Relaxed surfaces of Nb2GaIn4 (P4/mbm)

Miller indices refer to the conventional cell with roughly a = 9.9 Å, c = 3.0 Å. A slab's termination, or an adsorbate's site, needn't be the most stable one. Unless it was free, the lattice is the bulk crystal's, which may come from another functional.

A (211) slab with H added as an adsorbate (16 Ga, 1 H, 64 In and 32 Nb atoms), relaxed in r2SCAN with the first 59 atoms held:
113
Lattice="11.5343 0 0 3.004 20.474 0 0 0 24.5899" pbc="T T F"
In 10.875 6.577 6.142
Ga 7.824 0.838 6.484
In 12.04 16.673 6.529
In 2.576 8.955 6.745
In 11.325 1.601 6.823
In 12.934 11.859 6.901
In 9.789 18.527 6.934
In 4.146 19.289 6.879
In 8.29 8.279 6.974
In 4.905 0.459 7.242
In 9.389 3.989 7.207
Nb 11.209 9.402 7.165
In 10.838 14.113 7.188
Nb 12.744 19.605 7.237
Ga 3.27 6.051 7.435
In 6.409 10.595 7.392
In 5.19 13.445 7.41
In 3.618 3.218 7.469
Nb 5.334 7.924 7.464
Ga 4.875 16.32 7.475
Nb 6.83 18.24 7.521
Nb 0.962 4.382 7.567
Nb 2.577 14.645 7.579
Nb 6.706 2.822 7.911
Nb 8.227 12.937 7.895
In 8.363 15.849 8.06
In 6.929 5.654 8.254
Ga 10.399 11.529 8.53
In 12.291 7.123 8.627
Ga 8.977 1.35 8.732
In 13.895 17.378 8.67
In 3.959 9.582 9.39
In 1.228 2.178 9.457
Nb 12.497 9.914 9.478
In 2.786 12.411 9.467
In 5.5 19.871 9.474
In 9.713 8.769 9.583
In 11.23 18.99 9.62
Nb 14.022 20.172 9.556
Ga 4.498 6.68 9.809
Nb 6.681 8.383 9.772
Ga 6.04 16.937 9.844
Nb 8.186 18.666 9.768
In 10.791 4.552 9.919
Nb 2.26 4.952 9.921
In 12.293 14.784 9.852
Nb 3.798 15.182 9.927
In 6.259 0.927 10.054
In 5.027 3.85 10.116
In 7.783 11.118 10.083
In 6.536 14.053 10.068
Nb 7.979 3.396 10.24
Nb 9.457 13.584 10.175
In 9.818 16.463 10.815
In 8.366 6.26 10.91
Ga 11.76 12.1 10.989
Ga 10.288 1.892 11.101
In 2.148 7.731 11.18
In 3.7 18.003 11.275
Nb 1.056 0.407 11.914
Nb 2.536 10.601 11.856
In 2.729 2.874 12.007
In 5.479 10.145 11.972
In 4.254 13.072 12.043
In 6.987 20.414 12.025
Nb 8.242 9.038 12.169
In 11.253 9.44 12.18
Ga 7.483 17.534 12.242
Nb 9.728 19.277 12.161
In 12.762 19.673 12.232
Nb 3.83 5.609 12.317
Ga 6.008 7.31 12.276
Nb 5.342 15.802 12.321
In 0.801 5.226 12.512
Nb 11.029 14.269 12.549
In 2.285 15.47 12.477
In 7.733 1.576 12.626
Nb 9.551 4.076 12.614
In 9.258 11.803 12.59
In 8.037 14.608 12.615
In 6.55 4.405 12.696
Ga 13.067 12.626 13.384
In 11.181 17.075 13.415
In 9.742 6.868 13.473
Ga 11.653 2.465 13.565
In 3.588 8.351 13.846
In 5.162 18.617 14.031
Nb 2.285 1.049 14.194
Nb 3.801 11.186 14.189
Nb 9.533 9.611 14.522
Nb 10.954 19.808 14.511
Nb 5.179 6.067 14.623
In 6.876 10.765 14.629
Nb 6.714 16.243 14.571
Ga 8.668 18.147 14.605
In 5.333 0.545 14.691
In 4.092 3.398 14.697
Ga 7.227 7.941 14.65
Nb 10.826 4.59 14.924
In 12.658 10.03 14.884
In 5.7 13.55 14.851
Nb 12.33 14.82 14.904
In 14.21 20.337 14.886
In 2.234 5.729 15.12
In 3.771 15.968 15.136
In 9.121 2.131 15.197
In 10.615 12.366 15.181
In 9.373 15.183 15.241
In 7.923 5.029 15.341
Ga 2.85 13.253 15.551
In 13 17.767 15.599
In 11.255 7.439 15.899
H 12.802 13.589 16.298

A (211) slab with H added as an adsorbate (16 Ga, 1 H, 64 In and 32 Nb atoms), relaxed in r2SCAN with the first 59 atoms held:
113
Lattice="11.5343 0 0 3.004 20.474 0 0 0 24.5899" pbc="T T F"
In 10.875 6.577 6.142
Ga 7.824 0.838 6.484
In 12.04 16.673 6.529
In 2.576 8.955 6.745
In 11.325 1.601 6.823
In 12.934 11.859 6.901
In 9.789 18.527 6.934
In 4.146 19.289 6.879
In 8.29 8.279 6.974
In 4.905 0.459 7.242
In 9.389 3.989 7.207
Nb 11.209 9.402 7.165
In 10.838 14.113 7.188
Nb 12.744 19.605 7.237
Ga 3.27 6.051 7.435
In 6.409 10.595 7.392
In 5.19 13.445 7.41
In 3.618 3.218 7.469
Nb 5.334 7.924 7.464
Ga 4.875 16.32 7.475
Nb 6.83 18.24 7.521
Nb 0.962 4.382 7.567
Nb 2.577 14.645 7.579
Nb 6.706 2.822 7.911
Nb 8.227 12.937 7.895
In 8.363 15.849 8.06
In 6.929 5.654 8.254
Ga 10.399 11.529 8.53
In 12.291 7.123 8.627
Ga 8.977 1.35 8.732
In 13.895 17.378 8.67
In 3.959 9.582 9.39
In 1.228 2.178 9.457
Nb 12.497 9.914 9.478
In 2.786 12.411 9.467
In 5.5 19.871 9.474
In 9.713 8.769 9.583
In 11.23 18.99 9.62
Nb 14.022 20.172 9.556
Ga 4.498 6.68 9.809
Nb 6.681 8.383 9.772
Ga 6.04 16.937 9.844
Nb 8.186 18.666 9.768
In 10.791 4.552 9.919
Nb 2.26 4.952 9.921
In 12.293 14.784 9.852
Nb 3.798 15.182 9.927
In 6.259 0.927 10.054
In 5.027 3.85 10.116
In 7.783 11.118 10.083
In 6.536 14.053 10.068
Nb 7.979 3.396 10.24
Nb 9.457 13.584 10.175
In 9.818 16.463 10.815
In 8.366 6.26 10.91
Ga 11.76 12.1 10.989
Ga 10.288 1.892 11.101
In 2.148 7.731 11.18
In 3.7 18.003 11.275
Nb 1.056 0.405 11.912
Nb 2.537 10.596 11.852
In 2.726 2.876 12.008
In 5.49 10.141 11.97
In 4.26 13.071 12.034
In 6.97 20.404 12.011
Nb 8.256 9.039 12.167
In 11.259 9.444 12.173
Ga 7.459 17.525 12.204
Nb 9.717 19.281 12.197
In 12.752 19.694 12.234
Nb 3.832 5.61 12.316
Ga 6.018 7.308 12.279
Nb 5.335 15.805 12.33
In 0.801 5.221 12.505
Nb 11.035 14.289 12.53
In 2.291 15.476 12.46
In 7.741 1.584 12.616
Nb 9.557 4.083 12.609
In 9.28 11.815 12.626
In 8.03 14.605 12.63
In 6.549 4.396 12.705
Ga 13.075 12.642 13.361
In 11.19 17.083 13.383
In 9.752 6.871 13.465
Ga 11.642 2.46 13.564
In 3.59 8.345 13.837
In 5.162 18.623 14.038
Nb 2.272 1.057 14.187
Nb 3.827 11.178 14.173
Nb 9.553 9.612 14.522
In 5.332 0.599 14.619
Nb 5.178 6.077 14.622
In 6.903 10.786 14.613
Nb 6.717 16.248 14.583
Ga 8.674 18.156 14.639
Nb 10.946 19.814 14.569
In 4.099 3.404 14.695
Ga 7.236 7.948 14.657
In 5.637 13.549 14.846
Nb 10.834 4.592 14.922
In 12.67 10.013 14.882
Nb 12.323 14.868 14.852
In 14.183 20.326 14.894
In 2.224 5.719 15.108
In 3.721 15.967 15.135
In 9.11 2.139 15.198
In 10.722 12.399 15.244
In 9.409 15.2 15.215
In 7.933 5.033 15.342
Ga 2.743 13.187 15.583
In 12.926 17.759 15.632
H 10.088 18.622 15.745
In 11.199 7.426 15.931

A (211) slab with H added as an adsorbate (16 Ga, 1 H, 64 In and 32 Nb atoms), relaxed in r2SCAN with the first 59 atoms held:
113
Lattice="11.5343 0 0 3.004 20.474 0 0 0 24.5899" pbc="T T F"
In 10.875 6.577 6.142
Ga 7.824 0.838 6.484
In 12.04 16.673 6.529
In 2.576 8.955 6.745
In 11.325 1.601 6.823
In 12.934 11.859 6.901
In 9.789 18.527 6.934
In 4.146 19.289 6.879
In 8.29 8.279 6.974
In 4.905 0.459 7.242
In 9.389 3.989 7.207
Nb 11.209 9.402 7.165
In 10.838 14.113 7.188
Nb 12.744 19.605 7.237
Ga 3.27 6.051 7.435
In 6.409 10.595 7.392
In 5.19 13.445 7.41
In 3.618 3.218 7.469
Nb 5.334 7.924 7.464
Ga 4.875 16.32 7.475
Nb 6.83 18.24 7.521
Nb 0.962 4.382 7.567
Nb 2.577 14.645 7.579
Nb 6.706 2.822 7.911
Nb 8.227 12.937 7.895
In 8.363 15.849 8.06
In 6.929 5.654 8.254
Ga 10.399 11.529 8.53
In 12.291 7.123 8.627
Ga 8.977 1.35 8.732
In 13.895 17.378 8.67
In 3.959 9.582 9.39
In 1.228 2.178 9.457
Nb 12.497 9.914 9.478
In 2.786 12.411 9.467
In 5.5 19.871 9.474
In 9.713 8.769 9.583
In 11.23 18.99 9.62
Nb 14.022 20.172 9.556
Ga 4.498 6.68 9.809
Nb 6.681 8.383 9.772
Ga 6.04 16.937 9.844
Nb 8.186 18.666 9.768
In 10.791 4.552 9.919
Nb 2.26 4.952 9.921
In 12.293 14.784 9.852
Nb 3.798 15.182 9.927
In 6.259 0.927 10.054
In 5.027 3.85 10.116
In 7.783 11.118 10.083
In 6.536 14.053 10.068
Nb 7.979 3.396 10.24
Nb 9.457 13.584 10.175
In 9.818 16.463 10.815
In 8.366 6.26 10.91
Ga 11.76 12.1 10.989
Ga 10.288 1.892 11.101
In 2.148 7.731 11.18
In 3.7 18.003 11.275
Nb 1.058 0.41 11.914
Nb 2.508 10.596 11.887
In 2.731 2.877 12.005
In 5.474 10.15 11.964
In 4.259 13.055 12.044
In 6.987 20.421 12.02
In 11.216 9.427 12.106
Nb 8.242 9.04 12.169
Ga 7.485 17.534 12.242
Nb 9.725 19.287 12.163
In 12.764 19.679 12.238
Nb 3.834 5.609 12.318
Ga 6.013 7.317 12.284
Nb 5.338 15.805 12.321
In 0.8 5.224 12.51
Nb 11.035 14.295 12.537
In 2.299 15.476 12.481
In 7.732 1.582 12.624
Nb 9.549 4.078 12.61
In 9.28 11.814 12.64
In 8.023 14.597 12.614
In 6.552 4.407 12.7
Ga 13.071 12.657 13.363
In 11.161 17.087 13.421
In 9.769 6.87 13.464
Ga 11.65 2.467 13.556
In 3.6 8.334 13.86
In 5.176 18.631 14.029
Nb 2.288 1.062 14.194
Nb 3.78 11.186 14.242
Nb 9.562 9.607 14.527
Nb 10.952 19.822 14.513
Nb 5.181 6.067 14.627
In 6.875 10.76 14.622
Nb 6.708 16.24 14.568
Ga 8.651 18.16 14.615
In 5.336 0.561 14.682
In 4.091 3.404 14.701
Ga 7.259 7.929 14.65
In 12.582 9.877 14.74
In 5.627 13.563 14.831
Nb 10.832 4.582 14.934
Nb 12.31 14.843 14.866
In 14.22 20.352 14.896
In 2.216 5.732 15.121
In 9.116 2.133 15.194
In 9.38 15.167 15.213
In 3.767 16.006 15.158
In 7.937 5.039 15.34
In 10.759 12.371 15.253
Ga 2.76 13.268 15.6
In 13.008 17.791 15.568
H 2.733 11.437 15.807
In 11.085 7.363 16.03

A (211) slab with N added as an adsorbate (16 Ga, 64 In, 1 N and 32 Nb atoms), relaxed in r2SCAN with the first 59 atoms held:
113
Lattice="11.5343 0 0 3.004 20.474 0 0 0 24.5899" pbc="T T F"
In 10.875 6.577 6.142
Ga 7.824 0.838 6.484
In 12.04 16.673 6.529
In 2.576 8.955 6.745
In 11.325 1.601 6.823
In 12.934 11.859 6.901
In 9.789 18.527 6.934
In 4.146 19.289 6.879
In 8.29 8.279 6.974
In 4.905 0.459 7.242
In 9.389 3.989 7.207
Nb 11.209 9.402 7.165
In 10.838 14.113 7.188
Nb 12.744 19.605 7.237
Ga 3.27 6.051 7.435
In 6.409 10.595 7.392
In 5.19 13.445 7.41
In 3.618 3.218 7.469
Nb 5.334 7.924 7.464
Ga 4.875 16.32 7.475
Nb 6.83 18.24 7.521
Nb 0.962 4.382 7.567
Nb 2.577 14.645 7.579
Nb 6.706 2.822 7.911
Nb 8.227 12.937 7.895
In 8.363 15.849 8.06
In 6.929 5.654 8.254
Ga 10.399 11.529 8.53
In 12.291 7.123 8.627
Ga 8.977 1.35 8.732
In 13.895 17.378 8.67
In 3.959 9.582 9.39
In 1.228 2.178 9.457
Nb 12.497 9.914 9.478
In 2.786 12.411 9.467
In 5.5 19.871 9.474
In 9.713 8.769 9.583
In 11.23 18.99 9.62
Nb 14.022 20.172 9.556
Ga 4.498 6.68 9.809
Nb 6.681 8.383 9.772
Ga 6.04 16.937 9.844
Nb 8.186 18.666 9.768
In 10.791 4.552 9.919
Nb 2.26 4.952 9.921
In 12.293 14.784 9.852
Nb 3.798 15.182 9.927
In 6.259 0.927 10.054
In 5.027 3.85 10.116
In 7.783 11.118 10.083
In 6.536 14.053 10.068
Nb 7.979 3.396 10.24
Nb 9.457 13.584 10.175
In 9.818 16.463 10.815
In 8.366 6.26 10.91
Ga 11.76 12.1 10.989
Ga 10.288 1.892 11.101
In 2.148 7.731 11.18
In 3.7 18.003 11.275
Nb 2.542 10.602 11.848
Nb 1.033 0.401 11.953
In 2.739 2.866 11.998
In 5.496 10.147 11.967
In 4.254 13.071 12.029
In 6.955 20.457 12.057
Nb 8.265 9.032 12.175
In 11.271 9.415 12.187
Ga 7.449 17.552 12.245
Nb 9.684 19.298 12.169
In 12.737 19.66 12.243
Nb 3.854 5.593 12.321
Ga 6.022 7.312 12.279
Nb 5.327 15.799 12.315
In 0.82 5.259 12.486
Nb 11.029 14.295 12.534
In 2.279 15.483 12.467
Nb 9.578 4.058 12.641
In 9.299 11.804 12.636
In 8.02 14.604 12.615
In 7.717 1.588 12.656
In 6.581 4.417 12.663
Ga 11.384 2.282 13.375
Ga 13.075 12.642 13.355
In 11.131 17.09 13.414
In 9.756 6.812 13.513
In 3.638 8.351 13.85
In 5.189 18.73 14.125
Nb 3.832 11.198 14.168
Nb 2.111 1.332 14.348
Nb 9.544 9.561 14.528
Nb 10.882 19.823 14.526
Nb 5.261 6.058 14.625
Ga 7.274 7.915 14.647
In 6.908 10.765 14.612
Nb 6.672 16.24 14.56
Ga 8.622 18.146 14.618
In 4.264 3.412 14.736
In 5.219 0.515 14.779
In 5.611 13.545 14.839
In 12.725 10.005 14.888
Nb 12.312 14.872 14.861
In 14.148 20.288 14.939
N 1.027 2.965 14.963
Nb 11.2 4.371 14.952
In 2.387 5.799 15.127
In 3.733 15.978 15.127
In 9.372 15.176 15.218
In 9.054 2.081 15.3
In 7.966 4.916 15.328
In 10.746 12.368 15.256
Ga 2.685 13.156 15.611
In 12.949 17.755 15.581
In 11.472 7.393 15.767

A (211) slab (16 Ga, 64 In and 32 Nb atoms), relaxed in r2SCAN with the first 59 atoms held:
112
Lattice="11.5343 0 0 3.004 20.474 0 0 0 24.5899" pbc="T T F"
In 10.875 6.577 6.142
Ga 7.824 0.838 6.484
In 12.04 16.673 6.529
In 2.576 8.955 6.745
In 11.325 1.601 6.823
In 12.934 11.859 6.901
In 9.789 18.527 6.934
In 4.146 19.289 6.879
In 8.29 8.279 6.974
In 4.905 0.459 7.242
In 9.389 3.989 7.207
Nb 11.209 9.402 7.165
In 10.838 14.113 7.188
Nb 12.744 19.605 7.237
Ga 3.27 6.051 7.435
In 6.409 10.595 7.392
In 5.19 13.445 7.41
In 3.618 3.218 7.469
Nb 5.334 7.924 7.464
Ga 4.875 16.32 7.475
Nb 6.83 18.24 7.521
Nb 0.962 4.382 7.567
Nb 2.577 14.645 7.579
Nb 6.706 2.822 7.911
Nb 8.227 12.937 7.895
In 8.363 15.849 8.06
In 6.929 5.654 8.254
Ga 10.399 11.529 8.53
In 12.291 7.123 8.627
Ga 8.977 1.35 8.732
In 13.895 17.378 8.67
In 3.959 9.582 9.39
In 1.228 2.178 9.457
Nb 12.497 9.914 9.478
In 2.786 12.411 9.467
In 5.5 19.871 9.474
In 9.713 8.769 9.583
In 11.23 18.99 9.62
Nb 14.022 20.172 9.556
Ga 4.498 6.68 9.809
Nb 6.681 8.383 9.772
Ga 6.04 16.937 9.844
Nb 8.186 18.666 9.768
In 10.791 4.552 9.919
Nb 2.26 4.952 9.921
In 12.293 14.784 9.852
Nb 3.798 15.182 9.927
In 6.259 0.927 10.054
In 5.027 3.85 10.116
In 7.783 11.118 10.083
In 6.536 14.053 10.068
Nb 7.979 3.396 10.24
Nb 9.457 13.584 10.175
In 9.818 16.463 10.815
In 8.366 6.26 10.91
Ga 11.76 12.1 10.989
Ga 10.288 1.892 11.101
In 2.148 7.731 11.18
In 3.7 18.003 11.275
Nb 2.535 10.597 11.85
Nb 1.055 0.408 11.916
In 2.731 2.873 12.008
In 5.486 10.142 11.974
In 4.254 13.066 12.037
In 6.981 20.412 12.022
Nb 8.253 9.041 12.168
In 11.256 9.441 12.17
Ga 7.477 17.529 12.247
Nb 9.719 19.284 12.164
In 12.759 19.681 12.239
Nb 3.834 5.608 12.317
Ga 6.017 7.312 12.28
Nb 5.332 15.799 12.322
In 0.801 5.221 12.507
Nb 11.031 14.296 12.533
In 2.288 15.476 12.47
In 7.727 1.581 12.624
Nb 9.552 4.075 12.613
In 9.286 11.815 12.633
In 8.019 14.595 12.616
In 6.556 4.409 12.7
Ga 13.069 12.641 13.359
In 11.158 17.089 13.42
In 9.759 6.869 13.46
Ga 11.651 2.464 13.564
In 3.583 8.337 13.835
In 5.156 18.616 14.031
Nb 2.285 1.054 14.195
Nb 3.806 11.169 14.177
Nb 9.552 9.609 14.523
Nb 10.941 19.822 14.512
Nb 5.178 6.069 14.624
In 6.897 10.775 14.618
Nb 6.686 16.224 14.57
Ga 8.643 18.144 14.617
In 5.323 0.545 14.682
In 4.109 3.397 14.696
Ga 7.244 7.942 14.658
In 5.608 13.531 14.849
Nb 10.84 4.589 14.925
In 12.657 10.002 14.882
Nb 12.307 14.861 14.853
In 14.213 20.352 14.9
In 2.221 5.709 15.117
In 9.113 2.137 15.187
In 9.372 15.178 15.21
In 3.727 15.939 15.155
In 7.937 5.041 15.344
In 10.72 12.39 15.268
Ga 2.691 13.155 15.606
In 13.009 17.792 15.567
In 11.166 7.414 15.951
